Relaxed structures: Fd-3m YPt2(100) on P63/mmc Co(10-10)

2 cells of YPt2(100) on 6 of Co(10-10), with [010] along [1-210]; the film is strained by +4.9% and −3.1% in the plane and −0.3% along its normal. The learned potential PET-MAD placed the film on the substrate, for up to three pairs of terminations. DFT then relaxed up to 6 Å on each side of the interface, with the rest of the substrate held and the rest of the film rigid, and the same atoms of each slab alone.

The interface (72 Co, 28 Pt and 14 Y atoms), relaxed in r2SCAN+rVV10:
114
Lattice="7.3988 0 0 0 8.0053 0 0 0 38.4" pbc="T T F"
Co 1.233 3.002 6.811
Co 3.699 3.002 6.811
Co 6.166 3.002 6.811
Co 1.233 7.005 6.811
Co 3.699 7.005 6.811
Co 6.166 7.005 6.811
Co 0 1.001 7.522
Co 2.466 1.001 7.522
Co 4.933 1.001 7.522
Co 0 5.003 7.522
Co 2.466 5.003 7.522
Co 4.933 5.003 7.522
Co 0 3.002 8.946
Co 2.466 3.002 8.946
Co 4.933 3.002 8.946
Co 0 7.005 8.946
Co 2.466 7.005 8.946
Co 4.933 7.005 8.946
Co 1.233 1.001 9.658
Co 3.699 1.001 9.658
Co 6.166 1.001 9.658
Co 1.233 5.003 9.658
Co 3.699 5.003 9.658
Co 6.166 5.003 9.658
Co 1.233 3.002 11.082
Co 3.699 3.002 11.082
Co 6.166 3.002 11.082
Co 1.233 7.005 11.082
Co 3.699 7.005 11.082
Co 6.166 7.005 11.082
Co 0 1.001 11.794
Co 2.466 1.001 11.794
Co 4.933 1.001 11.794
Co 0 5.003 11.794
Co 2.466 5.003 11.794
Co 4.933 5.003 11.794
Co 2.463 3.001 13.192
Co 4.95 2.994 13.207
Co 7.396 3.003 13.231
Co 0.003 6.995 13.213
Co 2.465 6.998 13.203
Co 4.935 7.002 13.2
Co 1.242 0.987 13.908
Co 3.684 0.985 13.919
Co 6.152 0.999 13.917
Co 1.241 4.996 13.935
Co 3.694 4.996 13.941
Co 6.161 4.985 13.935
Co 1.245 2.99 15.331
Co 3.758 3.005 15.291
Co 3.693 6.966 15.334
Co 6.186 6.993 15.323
Co 1.266 6.993 15.373
Co 6.18 2.983 15.456
Co 0.02 0.993 15.961
Co 4.873 1.022 16.044
Co 0.023 4.976 16.04
Co 2.465 0.932 16.11
Co 4.948 4.917 16.102
Co 2.452 5.028 16.142
Co 2.682 2.962 17.299
Co 4.867 6.951 17.329
Co 0.002 6.961 17.421
Co 0.159 3.012 17.541
Co 2.501 7.004 17.722
Co 6.174 0.974 17.946
Co 4.97 2.95 17.983
Co 1.161 0.948 18.123
Co 6.324 4.884 18.219
Co 3.781 5.013 18.188
Co 1.24 5.109 18.32
Co 3.717 0.92 18.391
Y 2.252 3.004 19.846
Y 5.79 7.085 19.83
Pt 6.783 2.078 20.167
Pt 1.531 0.148 20.438
Pt 5.062 4.136 20.393
Pt 2.92 5.94 20.389
Y 0.322 5.034 21.39
Y 4.097 1.122 21.574
Pt 6.918 0.017 22.285
Pt 1.108 2.154 22.349
Pt 3.225 4 22.387
Pt 4.83 6.139 22.362
Y 5.914 3.128 23.318
Y 2.17 7.056 23.292
Pt 5.024 0.132 24.226
Pt 3.042 2.017 24.234
Pt 1.309 4.124 24.236
Pt 6.772 6.043 24.204
Y 0.332 1.083 25.175
Y 4.032 5.086 25.175
Pt 3.107 0.083 26.126
Pt 4.956 2.084 26.126
Pt 6.806 4.085 26.126
Pt 1.257 6.087 26.126
Y 2.182 3.087 27.049
Y 5.881 7.089 27.049
Pt 1.221 0.031 27.995
Pt 6.849 2.125 27.991
Pt 4.92 4.034 27.995
Pt 3.15 6.128 27.991
Y 4.026 1.086 28.976
Y 0.327 5.088 28.976
Pt 6.713 0.146 29.815
Pt 1.341 2.011 29.827
Pt 3.014 4.149 29.815
Pt 5.04 6.013 29.827
Y 5.87 3.097 31.014
Y 2.17 7.099 31.014
Pt 4.781 0.056 31.597
Pt 3.265 2.127 31.616
Pt 1.082 4.059 31.597
Pt 6.964 6.13 31.616

The strained slab of Fd-3m YPt2(100) alone (28 Pt and 14 Y atoms), relaxed in r2SCAN+rVV10:
42
Lattice="7.3988 0 0 0 8.0053 0 0 0 25.6" pbc="T T F"
Y 2.193 2.965 6.892
Y 5.314 6.663 6.855
Pt 5.083 4.021 7.616
Pt 1.72 0.168 7.704
Pt 6.791 2.101 7.673
Pt 2.75 5.788 7.676
Y 0.247 4.97 8.703
Y 4.137 1.093 8.805
Pt 6.845 7.825 9.231
Pt 3.175 3.825 9.501
Pt 1.136 1.981 9.648
Pt 4.797 6.032 9.563
Y 2.175 7.021 10.46
Y 5.93 3.022 10.601
Pt 5.064 0.058 11.403
Pt 1.341 4.057 11.436
Pt 6.814 6.002 11.401
Pt 3.085 1.982 11.484
Y 0.375 1.004 12.377
Y 4.074 5.006 12.377
Pt 3.149 0.003 13.329
Pt 4.999 2.004 13.329
Pt 6.849 4.005 13.329
Pt 1.3 6.007 13.329
Y 2.224 3.007 14.252
Y 5.923 7.009 14.252
Pt 6.892 2.045 15.193
Pt 4.963 3.954 15.198
Pt 3.192 6.048 15.193
Pt 1.263 7.957 15.198
Y 4.069 1.006 16.179
Y 0.369 5.009 16.179
Pt 6.756 0.066 17.018
Pt 1.383 1.931 17.03
Pt 3.057 4.069 17.018
Pt 5.083 5.934 17.03
Y 5.912 3.017 18.217
Y 2.213 7.019 18.217
Pt 3.307 2.047 18.819
Pt 1.124 3.979 18.8
Pt 7.007 6.05 18.819
Pt 4.824 7.982 18.8

The interface (72 Co, 28 Pt and 14 Y atoms), relaxed in r2SCAN+rVV10:
114
Lattice="7.3988 0 0 0 8.0053 0 0 0 38.4" pbc="T T F"
Co 1.233 3.002 6.58
Co 3.699 3.002 6.58
Co 6.166 3.002 6.58
Co 1.233 7.005 6.58
Co 3.699 7.005 6.58
Co 6.166 7.005 6.58
Co 0 1.001 7.291
Co 2.466 1.001 7.291
Co 4.933 1.001 7.291
Co 0 5.003 7.291
Co 2.466 5.003 7.291
Co 4.933 5.003 7.291
Co 0 3.002 8.715
Co 2.466 3.002 8.715
Co 4.933 3.002 8.715
Co 0 7.005 8.715
Co 2.466 7.005 8.715
Co 4.933 7.005 8.715
Co 1.233 1.001 9.427
Co 3.699 1.001 9.427
Co 6.166 1.001 9.427
Co 1.233 5.003 9.427
Co 3.699 5.003 9.427
Co 6.166 5.003 9.427
Co 1.233 3.002 10.851
Co 3.699 3.002 10.851
Co 6.166 3.002 10.851
Co 1.233 7.005 10.851
Co 3.699 7.005 10.851
Co 6.166 7.005 10.851
Co 0 1.001 11.563
Co 2.466 1.001 11.563
Co 4.933 1.001 11.563
Co 0 5.003 11.563
Co 2.466 5.003 11.563
Co 4.933 5.003 11.563
Co 0.003 3.001 12.99
Co 2.468 3.004 12.991
Co 4.936 3.003 12.987
Co 2.463 7.004 12.991
Co 4.93 7.008 12.99
Co 7.397 7.005 12.986
Co 1.231 1.003 13.69
Co 3.7 1 13.687
Co 6.168 1.001 13.698
Co 1.236 5.005 13.692
Co 3.695 5.002 13.688
Co 6.167 5.004 13.692
Co 1.242 2.99 15.142
Co 3.708 2.996 15.132
Co 6.18 3.022 15.135
Co 1.223 7.014 15.138
Co 3.686 7.017 15.136
Co 6.158 6.987 15.134
Co 2.465 0.997 15.812
Co 4.946 0.984 15.815
Co 7.387 1.023 15.829
Co 0.025 4.971 15.82
Co 2.463 5.01 15.837
Co 4.907 5.032 15.804
Co 4.996 3.025 17.232
Co 7.346 6.987 17.238
Co 2.492 3.054 17.265
Co 2.441 6.964 17.291
Co 4.879 7.05 17.32
Co 0.045 2.967 17.364
Co 3.697 1.155 17.848
Co 6.156 5.018 17.808
Co 1.241 0.864 17.868
Co 6.16 0.994 17.968
Co 1.263 4.998 18.021
Co 3.671 5.004 17.993
Pt 1.722 2.338 19.733
Pt 5.16 6.05 19.82
Pt 3.138 7.838 19.788
Pt 7.109 4.111 19.871
Y 4.491 2.892 20.204
Y 0.394 7.218 20.226
Pt 5.137 0.12 21.604
Pt 7.153 2 21.601
Pt 1.476 4.086 21.811
Pt 3.435 6.02 21.801
Y 2.442 1.075 22.395
Y 6.144 5.065 22.523
Pt 5.284 2.062 23.527
Pt 7.07 8.002 23.471
Pt 3.37 4.016 23.581
Pt 1.589 6.053 23.627
Y 0.611 3.026 24.42
Y 4.297 7.112 24.411
Pt 1.529 0.058 25.417
Pt 3.379 2.059 25.417
Pt 5.228 4.06 25.417
Pt 7.078 6.061 25.417
Y 6.153 1.058 26.368
Y 2.454 5.061 26.368
Pt 3.449 0.107 27.294
Pt 1.459 2.008 27.291
Pt 7.148 4.11 27.294
Pt 5.158 6.011 27.291
Y 4.294 3.055 28.199
Y 0.595 7.058 28.199
Pt 6.927 2.171 29.212
Pt 1.652 3.916 29.244
Pt 3.228 6.173 29.212
Pt 5.351 7.919 29.244
Y 2.444 1.055 29.924
Y 6.144 5.058 29.924
Pt 4.923 1.924 31.047
Pt 1.224 5.927 31.047
Pt 7.368 0.196 31.058
Pt 3.669 4.199 31.058
Y 0.569 3.038 31.792
Y 4.268 7.041 31.792

The strained slab of Fd-3m YPt2(100) alone (28 Pt and 14 Y atoms), relaxed in r2SCAN+rVV10:
42
Lattice="7.3988 0 0 0 8.0053 0 0 0 25.6" pbc="T T F"
Pt 3.233 0.026 6.884
Pt 1.672 2.112 6.875
Pt 6.932 4.028 6.884
Pt 5.371 6.115 6.875
Y 4.284 3.113 7.531
Y 0.584 7.116 7.531
Pt 7.134 1.996 8.626
Pt 3.434 5.998 8.626
Pt 5.135 0.09 8.673
Pt 1.436 4.093 8.672
Y 2.44 1.081 9.488
Y 6.139 5.084 9.487
Pt 5.184 2.18 10.392
Pt 1.485 6.183 10.392
Pt 6.959 0.136 10.574
Pt 3.259 4.138 10.573
Y 0.575 3.07 11.435
Y 4.275 7.072 11.435
Pt 1.529 0.061 12.364
Pt 3.379 2.062 12.364
Pt 5.229 4.064 12.364
Pt 7.078 6.065 12.364
Y 6.153 1.062 13.315
Y 2.454 5.064 13.315
Pt 3.449 0.111 14.241
Pt 1.459 2.012 14.238
Pt 7.148 4.113 14.241
Pt 5.158 6.015 14.238
Y 4.295 3.058 15.147
Y 0.595 7.061 15.147
Pt 6.928 2.174 16.159
Pt 1.652 3.919 16.191
Pt 3.228 6.177 16.159
Pt 5.352 7.922 16.191
Y 2.445 1.058 16.871
Y 6.144 5.061 16.871
Pt 7.368 0.2 18.005
Pt 4.924 1.928 17.994
Pt 3.669 4.202 18.005
Pt 1.224 5.93 17.994
Y 0.569 3.042 18.739
Y 4.269 7.045 18.739

The interface (72 Co, 28 Pt and 14 Y atoms), relaxed in r2SCAN+rVV10:
114
Lattice="7.3988 0 0 0 8.0053 0 0 0 38.4" pbc="T T F"
Co 1.233 3.002 6.581
Co 3.699 3.002 6.581
Co 6.166 3.002 6.581
Co 1.233 7.005 6.581
Co 3.699 7.005 6.581
Co 6.166 7.005 6.581
Co 0 1.001 7.293
Co 2.466 1.001 7.293
Co 4.933 1.001 7.293
Co 0 5.003 7.293
Co 2.466 5.003 7.293
Co 4.933 5.003 7.293
Co 0 3.002 8.717
Co 2.466 3.002 8.717
Co 4.933 3.002 8.717
Co 0 7.005 8.717
Co 2.466 7.005 8.717
Co 4.933 7.005 8.717
Co 1.233 1.001 9.429
Co 3.699 1.001 9.429
Co 6.166 1.001 9.429
Co 1.233 5.003 9.429
Co 3.699 5.003 9.429
Co 6.166 5.003 9.429
Co 1.233 3.002 10.853
Co 3.699 3.002 10.853
Co 6.166 3.002 10.853
Co 1.233 7.005 10.853
Co 3.699 7.005 10.853
Co 6.166 7.005 10.853
Co 0 1.001 11.565
Co 2.466 1.001 11.565
Co 4.933 1.001 11.565
Co 0 5.003 11.565
Co 2.466 5.003 11.565
Co 4.933 5.003 11.565
Co 0.006 2.997 12.989
Co 2.463 3.001 12.986
Co 4.939 2.996 12.983
Co 0.018 7.004 12.988
Co 2.46 6.998 12.982
Co 4.941 7.008 12.975
Co 1.239 0.997 13.699
Co 3.713 1.007 13.68
Co 6.168 0.994 13.698
Co 1.24 5.003 13.708
Co 3.69 5 13.684
Co 6.165 5.016 13.685
Co 1.233 2.972 15.143
Co 3.694 3.004 15.119
Co 6.175 3.034 15.104
Co 3.696 6.993 15.07
Co 6.215 6.974 15.114
Co 1.245 7.014 15.178
Co 2.548 0.984 15.795
Co 7.358 1.001 15.825
Co 0.041 4.991 15.811
Co 4.87 4.987 15.799
Co 4.968 1.059 15.889
Co 2.451 4.983 15.914
Co 4.953 7.097 17.075
Co 2.49 2.981 17.259
Co 4.932 3.008 17.257
Co 7.341 2.995 17.269
Co 2.56 6.929 17.289
Co 0.042 6.975 17.39
Co 1.305 0.895 17.686
Co 6.113 5.086 17.725
Co 3.885 1.06 18.108
Co 3.603 4.933 18.147
Co 1.16 4.933 18.18
Co 6.322 0.977 18.321
Pt 4.873 6.675 19.446
Pt 1.131 2.513 19.497
Y 5.963 3.627 20.03
Y 2.187 7.577 20.052
Pt 5.12 0.931 20.785
Pt 1.446 4.873 20.808
Pt 3.148 2.819 21.116
Pt 6.821 6.82 21.141
Y 0.387 1.571 22.014
Y 4.099 5.58 21.973
Pt 3.42 0.653 22.847
Pt 7.119 4.652 22.847
Pt 5.17 2.716 22.872
Pt 1.477 6.708 22.871
Y 2.362 3.595 23.808
Y 6.049 7.592 23.815
Pt 1.512 0.676 24.753
Pt 7.061 2.677 24.753
Pt 5.212 4.678 24.753
Pt 3.362 6.68 24.753
Y 4.287 1.677 25.704
Y 0.587 5.679 25.704
Pt 7.061 0.676 26.655
Pt 1.512 2.677 26.655
Pt 3.362 4.678 26.655
Pt 5.212 6.68 26.655
Y 6.089 3.727 27.557
Y 2.39 7.73 27.557
Pt 5.143 0.618 28.54
Pt 1.443 4.621 28.54
Pt 3.425 2.721 28.57
Pt 7.125 6.723 28.57
Y 0.454 1.715 29.331
Y 4.154 5.717 29.331
Pt 3.196 0.63 30.35
Pt 6.896 4.633 30.35
Pt 5.315 2.527 30.508
Pt 1.616 6.53 30.508
Y 2.292 3.658 31.301
Y 5.992 7.661 31.301
Pt 1.001 0.973 31.816
Pt 4.7 4.976 31.816

The strained slab of Fd-3m YPt2(100) alone (28 Pt and 14 Y atoms), relaxed in r2SCAN+rVV10:
42
Lattice="7.3988 0 0 0 8.0053 0 0 0 25.6" pbc="T T F"
Pt 1.06 2.413 6.711
Pt 4.76 6.416 6.711
Y 6.006 3.658 7.205
Y 2.307 7.661 7.205
Pt 5.283 0.827 7.967
Pt 1.585 4.83 7.968
Pt 3.246 2.793 8.15
Pt 6.946 6.796 8.151
Y 0.439 1.553 9.142
Y 4.139 5.556 9.142
Pt 3.402 0.625 9.866
Pt 7.101 4.628 9.866
Pt 5.164 2.666 9.982
Pt 1.465 6.669 9.983
Y 2.376 3.567 10.945
Y 6.076 7.57 10.946
Pt 1.554 0.673 11.846
Pt 7.103 2.674 11.846
Pt 5.254 4.675 11.846
Pt 3.404 6.677 11.846
Y 4.329 1.673 12.797
Y 0.629 5.676 12.797
Pt 7.103 0.673 13.748
Pt 1.554 2.674 13.748
Pt 3.404 4.675 13.748
Pt 5.254 6.677 13.748
Y 6.131 3.724 14.649
Y 2.432 7.727 14.649
Pt 5.185 0.615 15.632
Pt 1.485 4.618 15.632
Pt 3.467 2.718 15.662
Pt 7.167 6.72 15.662
Y 0.496 1.712 16.423
Y 4.196 5.714 16.423
Pt 3.238 0.627 17.442
Pt 6.938 4.63 17.442
Pt 5.357 2.524 17.601
Pt 1.658 6.527 17.601
Y 2.334 3.655 18.393
Y 6.033 7.658 18.393
Pt 1.043 0.97 18.908
Pt 4.742 4.972 18.908
